Relaxed point defects in Zr3MnMoNbGe3 (Immm)

Each is one defect in a periodic cell, named by the atoms that it adds and removes. Nearby atoms may have rearranged, and its site needn't be the most stable one. Unless it was free, the lattice is the bulk crystal's, which may come from another functional.

One Zr vacancy (Ge18Mn6Mo6Nb6Zr17, net moment 0.7 μB), relaxed in r2SCAN:
53
Lattice="5.7237 5.7736 -7.3237 5.7237 -5.7736 -7.3237 0 23.0944 -14.6474" pbc="T T T"
Zr 9.53 21.188 -26.744
Ge 9.54 17.321 -23.861
Mo 9.545 15.379 -21.966
Mn 7.631 17.321 -21.983
Nb 7.639 21.137 -21.975
Mn 5.724 23.094 -21.963
Ge 5.724 17.321 -20.093
Ge 9.546 13.475 -20.006
Ge 5.724 21.154 -19.997
Ge 5.724 25.035 -19.997
Zr 7.63 11.547 -19.399
Zr 7.641 15.414 -19.421
Zr 3.806 19.227 -19.421
Zr 3.817 23.094 -19.399
Zr 9.538 9.634 -17.202
Zr 5.724 13.465 -17.197
Zr 5.724 21.177 -17.197
Ge 7.602 7.664 -16.634
Ge 3.845 15.43 -16.634
Ge 3.845 19.211 -16.634
Ge 7.631 11.547 -16.537
Nb 9.532 3.817 -14.652
Mn 7.631 5.774 -14.665
Nb 5.724 7.716 -14.679
Nb 5.724 15.379 -14.679
Mn 3.817 17.321 -14.665
Nb 1.915 19.278 -14.652
Mo 7.626 9.605 -14.643
Mn 5.724 11.547 -14.633
Mo 3.821 13.489 -14.643
Ge 7.625 3.846 -12.683
Ge 7.625 7.701 -12.683
Ge 3.813 11.547 -12.741
Ge 3.823 15.393 -12.683
Zr 5.724 1.907 -12.081
Zr 5.724 5.774 -12.065
Zr 5.724 9.641 -12.081
Zr 1.918 13.454 -12.097
Zr 7.619 0 -9.893
Zr 7.633 3.86 -9.879
Zr 3.815 7.687 -9.879
Zr 3.828 11.547 -9.893
Ge 5.724 -1.934 -9.294
Ge 5.724 1.934 -9.294
Ge 1.878 9.657 -9.31
Ge 5.724 5.774 -9.219
Mo 5.724 -3.827 -7.341
Nb 3.809 1.957 -7.328
Mo 5.724 3.827 -7.341
Mn 3.817 5.774 -7.335
Mo 1.902 7.716 -7.319
Ge 1.911 5.774 -5.417
Zr 1.909 1.913 -2.555

One Nb vacancy (Ge18Mn6Mo6Nb5Zr18, net moment 0.3 μB), relaxed in r2SCAN:
53
Lattice="5.7237 5.7736 -7.3237 5.7237 -5.7736 -7.3237 0 23.0944 -14.6474" pbc="T T T"
Zr 9.551 21.168 -26.741
Ge 9.532 17.295 -23.845
Mo 9.551 15.306 -21.971
Mn 7.665 17.262 -21.971
Nb 7.688 21.197 -21.971
Ge 5.724 17.314 -20.122
Ge 9.556 13.476 -20.024
Ge 5.724 21.172 -20.003
Ge 5.724 24.996 -19.999
Zr 7.657 11.544 -19.392
Zr 7.621 15.394 -19.417
Zr 3.814 19.22 -19.428
Zr 3.791 23.091 -19.392
Zr 5.724 17.305 -17.278
Zr 9.551 9.62 -17.201
Zr 5.724 13.434 -17.197
Zr 5.724 21.15 -17.159
Ge 7.615 7.703 -16.595
Ge 3.831 15.382 -16.62
Ge 3.833 19.25 -16.595
Ge 7.639 11.522 -16.521
Nb 9.483 3.876 -14.647
Mn 7.362 5.97 -14.647
Mo 7.62 9.532 -14.647
Mn 5.724 11.484 -14.647
Mo 3.803 13.483 -14.647
Nb 5.724 15.357 -14.647
Mn 4.086 17.518 -14.647
Nb 1.906 19.238 -14.647
Ge 3.809 11.522 -12.773
Ge 7.616 3.835 -12.674
Ge 7.615 7.703 -12.7
Ge 3.831 15.382 -12.674
Zr 5.724 1.887 -12.098
Zr 5.724 9.602 -12.136
Zr 1.91 13.447 -12.105
Zr 5.724 5.758 -12.017
Zr 7.657 -0.003 -9.903
Zr 7.621 3.847 -9.878
Zr 3.814 7.673 -9.867
Zr 3.791 11.544 -9.903
Ge 5.724 -1.922 -9.292
Ge 5.724 1.901 -9.296
Ge 1.893 9.608 -9.297
Ge 5.724 5.767 -9.173
Mo 5.724 -3.803 -7.324
Mn 5.724 -0.013 -7.324
Nb 3.818 1.918 -7.324
Mo 5.724 3.801 -7.324
Mn 3.783 5.715 -7.324
Mo 1.92 7.71 -7.324
Ge 1.915 5.748 -5.45
Zr 1.91 1.899 -2.543

One Mo vacancy (Ge18Mn6Mo5Nb6Zr18, net moment 0.8 μB), relaxed in r2SCAN:
53
Lattice="5.7237 5.7736 -7.3237 5.7237 -5.7736 -7.3237 0 23.0944 -14.6474" pbc="T T T"
Zr 9.556 21.164 -26.727
Ge 9.527 17.293 -23.864
Mo 9.455 15.372 -21.971
Mn 7.515 17.468 -21.971
Nb 7.618 20.996 -21.971
Ge 5.724 17.297 -20.057
Ge 9.527 13.454 -20.018
Ge 5.724 21.112 -20.03
Ge 5.724 24.982 -19.999
Zr 7.63 11.505 -19.397
Zr 7.615 15.39 -19.403
Zr 3.81 19.214 -19.383
Zr 3.818 23.052 -19.397
Zr 9.556 9.617 -17.215
Zr 5.724 13.418 -17.209
Zr 5.724 17.3 -17.195
Zr 5.724 21.16 -17.213
Ge 7.644 7.681 -16.6
Ge 3.817 15.363 -16.598
Ge 3.804 19.228 -16.6
Ge 7.644 11.519 -16.541
Nb 9.553 3.675 -14.647
Mn 7.647 5.754 -14.647
Nb 5.724 7.768 -14.647
Mo 7.716 9.599 -14.647
Mn 5.724 11.45 -14.647
Mo 3.853 13.441 -14.647
Nb 5.724 15.347 -14.647
Mn 3.801 17.301 -14.647
Nb 1.875 19.237 -14.647
Ge 3.804 11.519 -12.754
Ge 7.631 3.816 -12.697
Ge 7.644 7.681 -12.694
Ge 3.817 15.363 -12.697
Zr 5.724 1.871 -12.085
Zr 5.724 5.753 -12.099
Zr 5.724 9.612 -12.082
Zr 1.914 13.44 -12.059
Zr 7.63 -0.042 -9.897
Zr 7.615 3.843 -9.891
Zr 3.81 7.667 -9.912
Zr 3.818 11.505 -9.897
Ge 5.724 -1.982 -9.265
Ge 5.724 1.887 -9.296
Ge 1.907 9.59 -9.275
Ge 5.724 5.75 -9.238
Mn 5.724 -0.114 -7.324
Nb 3.849 1.916 -7.324
Mo 5.724 3.823 -7.324
Mn 3.933 5.921 -7.324
Mo 1.871 7.668 -7.324
Ge 1.92 5.746 -5.43
Zr 1.914 1.893 -2.588

One Mn vacancy (Ge18Mn5Mo6Nb6Zr18, net moment 5.1 μB), relaxed in r2SCAN:
53
Lattice="5.7237 5.7736 -7.3237 5.7237 -5.7736 -7.3237 0 23.0944 -14.6474" pbc="T T T"
Zr 9.539 21.19 -26.731
Ge 9.54 17.321 -23.833
Mo 9.62 15.335 -21.971
Mn 7.632 17.321 -21.971
Nb 7.632 21.155 -21.971
Ge 5.723 17.321 -20.109
Ge 9.565 13.458 -20.018
Ge 5.699 21.183 -20.018
Ge 5.699 25.006 -20.018
Zr 7.632 15.39 -19.454
Zr 7.632 11.547 -19.419
Zr 3.815 19.225 -19.408
Zr 3.791 23.094 -19.358
Zr 5.749 17.321 -17.261
Zr 9.539 9.643 -17.211
Zr 5.724 13.452 -17.211
Zr 5.724 21.19 -17.211
Ge 7.632 7.717 -16.655
Ge 3.841 15.41 -16.6
Ge 3.841 19.232 -16.6
Ge 7.632 11.547 -16.538
Nb 9.452 3.898 -14.647
Nb 5.811 7.649 -14.647
Mo 7.632 9.576 -14.647
Mn 5.736 11.547 -14.647
Mo 3.896 13.533 -14.647
Nb 5.811 15.445 -14.647
Mn 3.861 17.321 -14.647
Nb 1.908 19.26 -14.647
Ge 3.817 11.547 -12.785
Ge 3.841 15.41 -12.695
Ge 7.632 3.83 -12.64
Ge 7.632 7.717 -12.64
Zr 5.724 1.905 -12.084
Zr 5.724 9.643 -12.084
Zr 1.908 13.478 -12.13
Zr 5.749 5.774 -12.034
Zr 7.632 0 -9.876
Zr 3.815 7.678 -9.887
Zr 3.791 11.547 -9.937
Zr 7.632 3.842 -9.841
Ge 5.699 -1.911 -9.276
Ge 5.699 1.911 -9.276
Ge 1.908 9.604 -9.331
Ge 5.723 5.774 -9.186
Mo 5.643 -3.788 -7.324
Mn 5.678 0 -7.324
Nb 3.729 1.875 -7.324
Mo 5.643 3.788 -7.324
Mn 3.803 5.774 -7.324
Mo 1.908 7.745 -7.324
Ge 1.908 5.774 -5.434
Zr 1.908 1.931 -2.518

One Ge vacancy (Ge17Mn6Mo6Nb6Zr18, net moment 0.8 μB), relaxed in r2SCAN:
53
Lattice="5.7237 5.7736 -7.3237 5.7237 -5.7736 -7.3237 0 23.0944 -14.6474" pbc="T T T"
Zr 9.541 21.175 -26.754
Ge 9.541 17.321 -23.874
Mo 9.532 15.382 -21.972
Mn 7.629 17.321 -21.989
Nb 7.621 21.129 -21.97
Mo 5.724 19.221 -21.921
Mo 5.724 26.968 -21.921
Ge 9.54 13.477 -20.003
Ge 5.724 21.153 -19.999
Ge 5.724 25.036 -19.999
Zr 7.629 11.547 -19.405
Zr 7.63 15.402 -19.43
Zr 3.818 19.24 -19.43
Zr 3.818 23.094 -19.405
Zr 9.537 9.64 -17.21
Zr 5.724 13.462 -17.208
Zr 5.724 17.321 -17.219
Zr 5.724 21.18 -17.208
Ge 7.632 7.703 -16.621
Ge 7.63 11.547 -16.55
Ge 3.815 15.391 -16.621
Ge 3.815 19.25 -16.621
Mn 7.631 5.774 -14.651
Nb 5.724 7.73 -14.651
Nb 5.724 15.364 -14.651
Mn 3.816 17.321 -14.651
Nb 9.55 3.808 -14.646
Mo 7.64 9.608 -14.648
Mn 5.724 11.547 -14.65
Mo 3.808 13.486 -14.648
Nb 1.897 19.287 -14.646
Ge 3.786 11.547 -12.753
Ge 7.631 3.844 -12.679
Ge 7.631 7.703 -12.679
Ge 3.816 15.391 -12.679
Zr 5.724 1.906 -12.092
Zr 5.724 5.774 -12.062
Zr 5.724 9.641 -12.092
Zr 1.906 13.466 -12.106
Zr 7.631 0 -9.904
Zr 7.634 3.866 -9.886
Zr 3.814 7.681 -9.886
Zr 3.817 11.547 -9.904
Ge 5.724 -1.933 -9.288
Ge 5.724 1.933 -9.288
Ge 1.909 9.618 -9.297
Ge 5.724 5.774 -9.191
Mn 5.724 0 -7.326
Nb 3.826 1.966 -7.322
Mn 3.819 5.774 -7.342
Mo 1.916 7.713 -7.324
Ge 1.938 5.774 -5.429
Zr 1.91 1.907 -2.563
